Relaxed structures: LaMnSbO6

One point defect at a time was put into LaMnSbO6: O interstitial; Sb interstitial; Cu interstitial. The perfect cell has 27 atoms. Its lattice was held, and the atoms relaxed.

A neutral O interstitial in LaMnSbO6 (P312), 27-atom cell, spin-polarized, relaxed in PBEsol:
28
Lattice="2.5593 -4.4329 -5.1831 -5.1186 0 -5.1831 2.5593 4.4329 -5.1831" pbc="T T T"
O -1.668 -2.816 -12.01
O 3.251 -0.106 -11.85
O -1.561 2.79 -11.832
O -1.341 -2.39 -10.667
La -0.049 -0.213 -10.39
La -2.516 4.421 -10.314
O 1.625 -2.739 -8.87
O -3.18 -0.118 -8.86
O 1.938 -0.043 -8.925
O -0.812 1.672 -8.948
O 1.619 2.852 -8.851
O -0.927 -1.5 -8.591
Mn 2.536 -1.448 -7.869
Sb -2.445 1.43 -7.895
Sb 2.589 1.48 -7.789
Mn 0.053 2.95 -7.802
Sb 0.013 -2.976 -7.681
Mn -2.544 -1.5 -7.668
O 3.223 -0.096 -6.763
O -1.518 2.77 -6.769
O 1.08 -1.637 -6.659
O 0.913 1.636 -6.735
O -1.652 -2.787 -6.594
O -1.956 -0.024 -6.625
La 0.011 0.012 -5.196
O 1.557 2.733 -3.732
O 1.723 -2.769 -3.605
O -3.175 -0.058 -3.629

A neutral Sb interstitial in LaMnSbO6 (P312), 27-atom cell, spin-polarized, relaxed in PBEsol:
28
Lattice="2.5593 -4.4329 -5.1831 -5.1186 0 -5.1831 2.5593 4.4329 -5.1831" pbc="T T T"
O 2.855 -0.07 -11.953
O -1.624 -3.03 -11.739
O 0.748 -1.511 -11.739
O -1.703 0.234 -11.465
O -1.909 2.842 -11.466
La 0.59 0.341 -10.366
Sb -2.559 1.478 -9.988
O -0.65 -1.591 -9.267
O -0.935 1.403 -8.993
O 2.263 -0.07 -8.78
O 1.368 2.507 -8.78
Sb -0.001 -2.956 -7.919
Mn 2.88 -1.667 -7.778
Mn -2.56 -1.104 -7.774
Mn -0.321 2.767 -7.773
Sb 2.56 1.477 -7.63
O -1.488 -2.438 -6.769
O 1.191 -1.927 -6.769
O -1.682 0.108 -6.555
O 1.053 1.359 -6.283
Sb -2.559 1.478 -5.561
La 1.97 -4.092 -5.184
La 0 -0.681 -5.183
O -3.415 0.233 -4.084
O -1.053 1.359 -4.083
O 1.682 0.109 -3.811
O 1.812 2.923 -3.811
O 1.487 -2.438 -3.598

A neutral Cu interstitial in LaMnSbO6 (P312), 27-atom cell, spin-polarized, relaxed in PBEsol:
28
Lattice="2.5593 -4.4329 -5.1831 -5.1186 0 -5.1831 2.5593 4.4329 -5.1831" pbc="T T T"
O -1.638 -2.692 -11.759
O 1.023 -1.567 -11.761
O 3.283 -0.073 -11.763
O -1.559 2.789 -11.775
La -2.413 -4.355 -10.273
Cu 2.558 -1.452 -10.274
La -0.147 0.078 -10.274
O 1.701 -2.778 -8.777
O -1 -1.643 -8.772
O -3.191 -0.068 -8.782
O 1.836 -0.073 -8.785
O -0.921 1.741 -8.789
O 1.547 2.777 -8.784
Sb 0.01 -2.961 -7.669
Mn -2.559 -1.478 -7.682
Mn 2.563 -1.48 -7.651
Sb -2.559 1.483 -7.682
Sb 2.549 1.472 -7.695
Mn -0.003 2.953 -7.714
O -1.644 -2.774 -6.587
O 1.012 -1.656 -6.58
O -1.927 -0.068 -6.582
O 3.151 -0.056 -6.585
O 0.859 1.655 -6.587
La 0 -0.153 -5.091
O 1.644 -2.774 -3.594
O -3.151 -0.056 -3.596
O 1.536 2.866 -3.603
